Relaxed point defects in Ti7Al13 (P4/mmm)

Each is one defect in a periodic cell, named by the atoms that it adds and removes. Nearby atoms may have rearranged, and its site needn't be the most stable one. Unless it was free, the lattice is the bulk crystal's, which may come from another functional.

One interstitial H atom (Al26HTi14, net moment 1.8 μB), relaxed in r2SCAN with the lattice free:
41
Lattice="-3.9435 -3.9435 0 -7.8871 0 0 19.7176 0 -20.2706" pbc="T T T"
Al 9.862 -1.971 -18.239
Al 13.806 -1.971 -18.239
Ti 11.834 0 -18.005
Ti 15.777 0 -17.99
Al 7.89 -1.971 -16.118
Al 11.834 -1.972 -16.118
Al 9.862 0 -16.118
Al 13.806 0 -16.118
Al 5.918 -1.971 -14.099
Al 9.862 -1.971 -14.099
Ti 7.89 0 -14.129
Ti 11.834 0 -14.128
Al 3.947 -1.971 -12.13
Al 7.89 -1.971 -12.13
Al 5.919 0 -12.13
Al 9.862 0 -12.13
Al 1.975 -1.971 -10.138
Al 5.918 -1.971 -10.138
Ti 3.947 0 -10.137
Ti 7.89 0 -10.139
Al 0.003 -1.971 -8.147
Al 3.947 -1.971 -8.147
Al 1.975 0 -8.147
Al 5.919 0 -8.147
Al -1.969 -1.971 -6.178
Al 1.975 -1.971 -6.178
Ti 0.003 0 -6.15
Ti 3.947 0 -6.147
Al -3.94 -1.972 -4.159
Al 0.003 -1.971 -4.159
Al -1.968 0 -4.159
Al 1.975 0 -4.159
Ti -3.94 0 -2.281
Ti 0.003 0 -2.27
Al -5.912 -1.971 -2.042
Al -1.969 -1.971 -2.042
H -3.94 0 -0.284
Ti -3.94 -1.998 -0.003
Ti -7.884 -1.945 -0.003
Ti -5.939 0 -0.003
Ti -1.942 0 -0.003
